Relaxed structures from a DFT study of a recoiling Si atom in SiC (P63mc); 4H polytype, on one of the polytype's inequivalent sites, bonded to 4 C, 192-atom cell at 0 K, 17° from pointing at a bonded neighbour, on a line that passes 0.5 Å from the C atom 1.8 Å ahead

They can include metastable forms, forms that only their symmetry keeps from distorting, and reference structures, such as a clean host or a free molecule. Many lattices were held, and may come from another functional. Learned potentials proposed many of the starting structures, and made any amorphous part.

A supercell after a recoil (96 C and 96 Si atoms), relaxed in r2SCAN:
192
Lattice="-9.2314 0 10.075 9.2314 0 10.075 9.2314 10.6595 0" pbc="T T T"
C 0.097 0.076 1.877
C 1.666 2.713 1.894
C 3.187 5.385 1.88
C 6.253 5.392 1.876
C 7.789 8.069 1.871
Si 0.103 1.848 2.508
Si 3.199 1.832 2.537
Si 1.646 4.494 2.511
Si 4.72 4.495 2.509
Si 6.253 7.179 2.493
Si 7.791 9.846 2.505
C 0.105 1.844 4.405
C 3.204 1.853 4.443
C 1.637 4.503 4.407
C 4.719 4.511 4.401
C 7.796 4.508 4.39
C 3.176 7.167 4.405
C 6.256 7.191 4.373
C 9.336 7.171 4.396
C 4.717 9.833 4.409
C 7.799 9.84 4.399
C 10.879 9.845 4.414
Si -2.973 0.058 5.031
Si 0.104 0.065 5.032
Si 3.192 0.071 5.049
Si -1.436 2.725 5.031
Si 1.644 2.729 5.038
Si 0.095 5.386 5.029
Si 3.175 5.39 5.029
Si 6.255 5.421 4.977
Si 4.716 8.054 5.024
Si 7.797 8.063 5.009
Si 10.874 8.062 5.029
Si 4.749 2.757 5.074
C 6.269 5.478 6.826
C -6.047 0.043 6.928
C -2.97 0.043 6.922
C 0.108 0.056 6.923
C 3.204 0.094 6.939
C 6.261 0.092 6.93
C -1.433 2.716 6.92
C 1.644 2.726 6.925
C 7.846 2.758 6.9
C 0.092 5.388 6.919
C 3.167 5.393 6.918
C 9.384 5.383 6.869
C 4.712 8.047 6.917
C 1.629 8.058 6.919
C 7.809 8.062 6.895
C 10.889 8.067 6.917
C 4.789 2.811 7.015
Si 9.408 3.618 7.538
Si 6.411 3.784 7.533
Si 1.623 6.283 7.546
Si 4.712 6.27 7.541
Si 7.85 6.274 7.455
Si 10.9 6.286 7.542
Si 6.258 8.917 7.543
Si 9.337 8.931 7.544
Si -4.506 0.929 7.558
Si -1.435 0.935 7.552
Si 1.641 0.949 7.557
Si 4.743 1.011 7.587
Si -2.966 3.607 7.554
Si 0.096 3.611 7.555
Si 3.168 3.628 7.577
Si -1.441 6.287 7.551
Si 3.176 8.931 7.554
Si 12.424 8.967 7.555
C 7.071 4.444 9.264
C 7.891 6 9.288
C -7.559 0.932 9.447
C -1.447 0.914 9.448
C 7.782 1.079 9.437
C -2.966 3.61 9.447
C 0.05 3.609 9.449
C 9.547 3.597 9.431
C 4.619 6.227 9.441
C -1.455 6.302 9.443
C 1.567 6.304 9.442
C 10.946 6.29 9.435
C 13.973 6.301 9.444
C 9.29 8.847 9.441
C 3.173 8.919 9.449
C 6.244 8.862 9.44
C 0.08 8.989 9.441
C 12.415 8.975 9.449
C 15.486 9.004 9.446
C -4.499 0.916 9.453
C 1.606 0.916 9.453
C 4.718 1.05 9.484
C 3.021 3.619 9.457
Si 9.458 5.353 10.037
Si -6.04 0.034 10.075
Si -2.973 0.006 10.072
Si 3.176 0.094 10.084
Si 6.258 0.143 10.076
Si -4.477 2.705 10.073
Si -1.456 2.703 10.071
Si 1.555 2.697 10.079
Si 10.985 2.697 10.078
Si 7.952 2.9 10.055
Si -2.973 5.396 10.065
Si 0.06 5.394 10.066
Si 3.057 5.392 10.068
Si 12.458 5.39 10.067
Si 7.735 7.883 10.051
Si 4.693 8 10.073
Si -1.449 8.087 10.062
Si 1.61 8.077 10.069
Si 10.883 8.051 10.067
Si 13.955 8.085 10.066
Si 9.304 10.657 10.07
Si 4.555 2.846 10.208
Si 5.717 4.957 10.242
C 7.788 2.749 11.938
C 9.334 5.374 11.934
C 7.768 7.986 11.941
C 13.945 8.064 11.949
C -2.98 0.034 11.961
C 0.084 0.025 11.957
C 3.161 0.047 11.969
C -6.048 0.053 11.968
C 6.253 0.078 11.958
C -4.503 2.713 11.962
C -1.449 2.709 11.958
C 1.608 2.7 11.968
C 6.181 5.338 12.011
C 0.084 5.388 11.952
C 3.142 5.375 11.966
C 4.698 8.031 11.96
C 10.865 8.039 11.955
C 1.625 8.061 11.957
C 4.644 2.689 12.072
Si -2.977 1.821 12.597
Si 0.08 1.812 12.59
Si 3.134 1.801 12.637
Si 6.241 1.847 12.59
Si -1.446 4.495 12.578
Si 1.612 4.482 12.587
Si 7.775 4.506 12.581
Si 6.221 7.126 12.587
Si 9.328 7.141 12.578
Si 0.089 7.17 12.578
Si 3.155 7.157 12.593
Si 12.412 7.163 12.583
Si 1.636 9.84 12.59
Si 4.712 9.812 12.594
Si 7.78 9.789 12.577
Si 10.86 9.81 12.591
Si 13.945 9.838 12.588
Si 4.655 4.469 12.674
C -2.969 1.842 14.496
C 0.1 1.828 14.481
C 3.163 1.814 14.516
C 6.26 1.839 14.485
C 1.645 4.487 14.474
C 4.695 4.492 14.538
C 7.788 4.503 14.479
C 3.174 7.163 14.489
C 6.246 7.157 14.485
C 9.325 7.16 14.477
C 4.719 9.831 14.49
C 7.787 9.82 14.479
C 10.864 9.823 14.487
Si 3.173 0.044 15.119
Si -2.975 0.064 15.113
Si 0.095 0.055 15.106
Si -1.423 2.733 15.096
Si 1.641 2.712 15.111
Si 4.711 2.706 15.122
Si 0.117 5.384 15.075
Si 3.168 5.386 15.125
Si 6.249 5.384 15.117
Si 7.786 8.047 15.104
Si 10.864 8.048 15.104
Si 4.716 8.053 15.111
C 0.1 0.076 16.997
C 1.681 2.716 16.989
C 4.736 2.706 17.004
C 3.196 5.389 17.005
C 6.261 5.389 17
C 4.726 8.068 16.999
C 7.789 8.065 16.994
Si 1.656 0.944 17.627
Si -1.43 0.994 17.618
Si 3.212 3.606 17.63
Si 4.73 6.288 17.628
Si 6.259 8.971 17.627
Si 9.325 8.959 17.622
C 3.254 3.607 19.524
Si 0.095 0.116 20.139

A supercell after a recoil (96 C and 96 Si atoms), relaxed in r2SCAN:
192
Lattice="-9.2314 0 10.075 9.2314 0 10.075 9.2314 10.6595 0" pbc="T T T"
C 0.104 0.039 1.893
C 1.64 2.702 1.919
C 3.174 5.379 1.883
C 6.257 5.383 1.886
C 7.792 8.047 1.865
Si 0.109 1.81 2.549
Si 3.187 1.834 2.533
Si 4.709 4.495 2.511
Si 6.253 7.168 2.496
Si 7.793 9.817 2.519
C 0.112 1.824 4.438
C 3.195 1.845 4.431
C 1.631 4.495 4.391
C 4.714 4.504 4.399
C 7.8 4.521 4.428
C 3.173 7.164 4.406
C 6.251 7.191 4.38
C 9.344 7.221 4.357
C 4.706 9.836 4.415
C 7.793 9.833 4.415
C 10.886 9.844 4.406
Si -2.981 0.051 5.049
Si 0.107 0.052 5.045
Si 3.193 0.066 5.037
Si -1.434 2.719 5.035
Si 1.647 2.726 5.043
Si 0.098 5.38 5.016
Si 3.161 5.382 5.018
Si 6.236 5.425 4.991
Si 4.706 8.062 5.022
Si 7.79 8.059 5.019
Si 10.894 8.075 5.014
Si 4.732 2.74 5.057
C 9.749 5.605 6.659
C 6.128 5.469 6.832
C 0.104 0.046 6.931
C 6.238 0.039 6.921
C -6.07 0.073 6.929
C -2.98 0.063 6.93
C 3.201 0.084 6.922
C -1.432 2.72 6.927
C 1.651 2.723 6.937
C 0.102 5.377 6.91
C 3.135 5.382 6.907
C 7.789 8.049 6.912
C 1.63 8.051 6.916
C 4.694 8.087 6.909
C 10.919 8.12 6.902
C 7.707 2.7 6.969
C 4.736 2.753 6.97
Si -1.415 6.263 7.545
Si 1.62 6.268 7.544
Si 4.623 6.316 7.513
Si 11.139 6.38 7.537
Si 3.158 8.957 7.548
Si -4.523 0.949 7.56
Si -1.433 0.944 7.556
Si 1.648 0.942 7.556
Si 4.731 0.96 7.569
Si -2.971 3.605 7.556
Si 0.11 3.606 7.555
Si 3.193 3.612 7.576
Si 6.224 3.778 7.601
Si 7.526 6.344 7.63
Si 9.341 8.929 7.563
Si 6.242 8.96 7.553
Si 12.446 8.979 7.552
Si 9.21 3.422 7.728
C 8.967 5.248 7.723
C -1.424 6.251 9.443
C 1.643 6.25 9.442
C 4.658 6.31 9.404
C 10.931 6.288 9.404
C 13.963 6.251 9.447
C 0.108 8.909 9.442
C 3.17 8.945 9.441
C 12.414 8.929 9.445
C 15.483 8.885 9.441
C 6.241 8.97 9.445
C 7.773 0.837 9.456
C -7.603 0.924 9.459
C -1.433 0.945 9.452
C 1.652 0.933 9.45
C 4.725 0.88 9.456
C -4.525 0.951 9.452
C -2.976 3.601 9.452
C 0.137 3.596 9.452
C 3.303 3.584 9.468
C 7.666 6.374 9.5
C 9.332 8.934 9.455
C 9.181 3.441 9.582
Si 9.282 5.362 9.772
Si 6.196 5.403 9.944
Si -9.13 0.019 10.08
Si 3.177 0.037 10.082
Si -6.058 0.056 10.077
Si -2.983 0.076 10.074
Si 0.106 0.056 10.076
Si -4.533 2.722 10.076
Si -1.424 2.718 10.074
Si 1.696 2.704 10.077
Si 10.816 2.678 10.128
Si -2.965 5.375 10.072
Si 0.111 5.372 10.068
Si 3.189 5.37 10.064
Si 12.411 5.379 10.078
Si -1.433 8.026 10.057
Si 1.649 8.034 10.058
Si 10.875 8.038 10.07
Si 13.943 8.024 10.067
Si 4.707 8.068 10.058
Si 7.769 8.099 10.1
Si 15.475 10.638 10.081
Si 7.617 2.541 10.205
Si 4.902 2.608 10.153
C 6.243 5.314 11.875
C 3.193 5.374 11.948
C 9.324 5.377 11.862
C 1.655 8.046 11.944
C 4.721 8.043 11.944
C 3.17 0.043 11.972
C 6.248 0.033 11.974
C -6.046 0.055 11.965
C -2.975 0.062 11.963
C 0.097 0.055 11.967
C -4.514 2.72 11.961
C -1.437 2.723 11.964
C 1.645 2.706 11.961
C 4.713 2.678 12.02
C 0.109 5.382 11.962
C 10.866 8.041 11.954
C 13.94 8.042 11.954
C 7.788 8.058 11.968
C 7.782 2.664 12.051
Si 7.813 4.482 12.539
Si 6.256 7.133 12.545
Si -2.978 1.838 12.596
Si 0.097 1.834 12.598
Si 3.166 1.816 12.615
Si -1.438 4.497 12.589
Si 1.662 4.484 12.565
Si 4.724 4.465 12.579
Si 10.84 4.504 12.557
Si 9.327 7.126 12.552
Si 0.107 7.18 12.552
Si 3.187 7.152 12.577
Si 12.402 7.154 12.584
Si 1.649 9.824 12.588
Si 4.723 9.823 12.588
Si 7.789 9.828 12.6
Si 10.861 9.815 12.594
Si 13.938 9.815 12.597
Si 6.244 1.8 12.654
C -2.976 1.843 14.494
C 0.085 1.847 14.504
C 3.156 1.837 14.515
C 6.246 1.819 14.529
C 1.678 4.494 14.451
C 4.739 4.487 14.471
C 7.799 4.491 14.457
C 6.259 7.143 14.455
C 3.189 7.161 14.475
C 9.33 7.154 14.464
C 4.724 9.826 14.481
C 7.79 9.83 14.49
C 10.858 9.829 14.491
Si 0.148 5.438 14.949
Si -2.977 0.057 15.111
Si 0.091 0.061 15.117
Si 3.163 0.058 15.118
Si -1.455 2.736 15.139
Si 1.617 2.735 15.13
Si 4.708 2.718 15.124
Si 3.219 5.382 15.092
Si 6.275 5.373 15.094
Si 4.73 8.044 15.096
Si 7.796 8.04 15.09
Si 10.86 8.046 15.1
C 0.084 0.066 17.005
C 4.705 2.723 17.012
C 1.588 2.761 17.032
C 3.312 5.373 16.978
C 6.302 5.375 16.985
C 4.733 8.044 16.988
C 7.796 8.043 16.986
Si -1.482 0.91 17.646
Si 1.624 0.951 17.642
Si 4.795 6.266 17.626
Si 6.259 8.924 17.622
Si 9.327 8.936 17.623
Si 3.169 3.615 17.652
C 3.13 3.597 19.544

A supercell after a recoil (96 C and 96 Si atoms), relaxed in r2SCAN:
192
Lattice="-9.2314 0 10.075 9.2314 0 10.075 9.2314 10.6595 0" pbc="T T T"
C 0.09 0.059 1.871
C 1.632 2.716 1.875
C 3.188 5.375 1.912
C 6.247 5.381 1.881
C 7.784 8.05 1.889
Si 0.071 1.849 2.461
Si 3.174 1.837 2.522
Si 4.717 4.489 2.534
Si 6.251 7.153 2.522
Si 7.787 9.832 2.512
C 0.086 1.842 4.375
C 3.187 1.843 4.424
C 1.632 4.498 4.391
C 4.727 4.49 4.43
C 7.77 4.454 4.375
C 6.258 7.139 4.425
C 3.183 7.152 4.416
C 9.328 7.151 4.431
C 4.729 9.812 4.409
C 7.792 9.824 4.407
C 10.867 9.838 4.414
Si -2.976 0.061 5.027
Si 0.093 0.065 5.024
Si 3.182 0.067 5.042
Si -1.442 2.729 5.019
Si 1.634 2.727 5.016
Si 0.093 5.378 5.017
Si 3.173 5.373 5.027
Si 4.719 8.034 5.04
Si 7.779 8.048 5.043
Si 10.872 8.06 5.04
Si 4.742 2.723 5.06
Si 6.266 5.359 5.062
C 9.353 4.934 6.686
C 7.828 2.573 6.828
C -6.022 0.003 6.921
C 6.239 0.021 6.918
C -2.986 0.083 6.917
C 0.098 0.07 6.92
C 3.202 0.095 6.934
C -1.437 2.726 6.913
C 1.649 2.724 6.912
C 0.093 5.378 6.913
C 3.177 5.37 6.917
C 1.643 8.023 6.918
C 4.722 8.024 6.929
C 7.745 8.124 6.924
C 10.896 8.133 6.92
C 4.779 2.738 6.971
C 6.295 5.352 6.981
Si -1.44 0.954 7.548
Si 1.643 0.954 7.55
Si 9.392 3.303 7.498
Si 0.103 3.608 7.546
Si 1.632 6.256 7.548
Si -4.519 0.947 7.556
Si 4.743 0.974 7.581
Si 6.428 3.512 7.618
Si -2.975 3.606 7.551
Si 3.197 3.606 7.558
Si 4.707 6.242 7.569
Si -1.443 6.264 7.552
Si 3.182 8.901 7.557
Si 6.219 8.984 7.558
Si 9.318 8.954 7.566
Si 12.435 8.996 7.565
Si 7.616 6.456 7.713
Si 11 6.464 7.692
C 9.296 5.759 7.778
C -7.579 0.916 9.441
C -1.443 0.938 9.444
C 1.635 0.94 9.444
C 7.802 0.893 9.404
C 9.37 3.515 9.372
C -2.981 3.607 9.447
C 0.085 3.609 9.444
C 3.127 3.635 9.444
C -1.45 6.276 9.448
C 1.597 6.282 9.446
C 0.095 8.927 9.446
C -4.521 0.945 9.452
C 4.765 1.068 9.474
C 4.626 6.297 9.453
C 13.959 6.277 9.454
C 10.983 6.352 9.548
C 3.162 8.934 9.453
C 9.306 8.901 9.463
C 6.227 8.951 9.454
C 12.432 8.997 9.459
C 15.478 8.95 9.452
C 7.572 6.242 9.571
Si 9.307 5.387 9.762
Si 7.796 2.7 9.886
Si -9.123 0.041 10.06
Si -6.051 0.046 10.077
Si 0.09 0.039 10.07
Si -2.985 0.06 10.075
Si 3.206 0.121 10.081
Si 6.255 0.077 10.071
Si -4.518 2.721 10.074
Si -1.446 2.714 10.063
Si 1.62 2.716 10.064
Si 10.883 2.695 10.069
Si -2.979 5.386 10.07
Si 0.078 5.386 10.069
Si 3.116 5.406 10.073
Si 12.441 5.388 10.115
Si 1.624 8.05 10.076
Si 7.73 8.031 10.124
Si -1.448 8.053 10.072
Si 4.693 8.058 10.082
Si 10.892 8.098 10.119
Si 13.948 8.06 10.078
Si 4.713 2.934 10.153
Si 6.026 5.318 10.201
C 7.736 2.749 11.844
C -1.444 2.707 11.949
C 1.635 2.707 11.946
C 9.321 5.38 11.867
C 0.098 0.044 11.954
C -6.057 0.057 11.966
C -2.982 0.051 11.962
C 3.182 0.059 11.964
C 6.253 0.064 11.957
C -4.518 2.72 11.962
C 4.686 2.739 12.015
C 0.089 5.38 11.963
C 3.16 5.389 11.964
C 6.206 5.398 12.049
C 13.948 8.047 11.966
C 1.626 8.054 11.968
C 4.702 8.052 11.971
C 7.777 8.054 11.989
C 10.871 8.062 11.988
Si 7.793 4.517 12.537
Si -2.987 1.823 12.584
Si 0.102 1.818 12.569
Si 3.172 1.823 12.597
Si 6.241 1.849 12.569
Si -1.458 4.481 12.564
Si 1.639 4.481 12.566
Si 10.838 4.509 12.554
Si 9.325 7.132 12.56
Si 0.09 7.166 12.591
Si 3.163 7.164 12.599
Si 6.239 7.173 12.62
Si 12.409 7.158 12.599
Si 1.631 9.838 12.592
Si 4.708 9.826 12.597
Si 7.789 9.825 12.598
Si 10.873 9.828 12.598
Si 13.952 9.826 12.59
Si 4.686 4.504 12.652
C -2.981 1.812 14.474
C 0.123 1.802 14.452
C 3.194 1.804 14.482
C 6.258 1.838 14.471
C 1.662 4.456 14.451
C 4.69 4.5 14.531
C 7.785 4.495 14.459
C 3.167 7.161 14.496
C 6.243 7.169 14.507
C 9.326 7.152 14.472
C 4.708 9.822 14.49
C 7.792 9.821 14.49
C 10.881 9.812 14.487
Si 0.099 5.327 14.966
Si -2.983 0.04 15.108
Si 0.113 0.031 15.099
Si 3.191 0.029 15.11
Si -1.423 2.666 15.055
Si 1.663 2.673 15.084
Si 4.715 2.714 15.113
Si 3.154 5.388 15.127
Si 6.249 5.383 15.106
Si 4.707 8.049 15.122
Si 7.793 8.041 15.109
Si 10.868 8.031 15.101
C 0.127 0.004 16.985
C 1.732 2.595 16.966
C 4.718 2.723 17.001
C 3.13 5.396 17.018
C 6.247 5.381 16.996
C 4.705 8.045 17.009
C 7.791 8.037 16.999
Si -1.432 0.845 17.593
Si 1.682 0.86 17.625
Si 3.178 3.598 17.64
Si 4.713 6.268 17.636
Si 6.249 8.919 17.632
Si 9.339 8.902 17.625
C 3.178 3.611 19.53
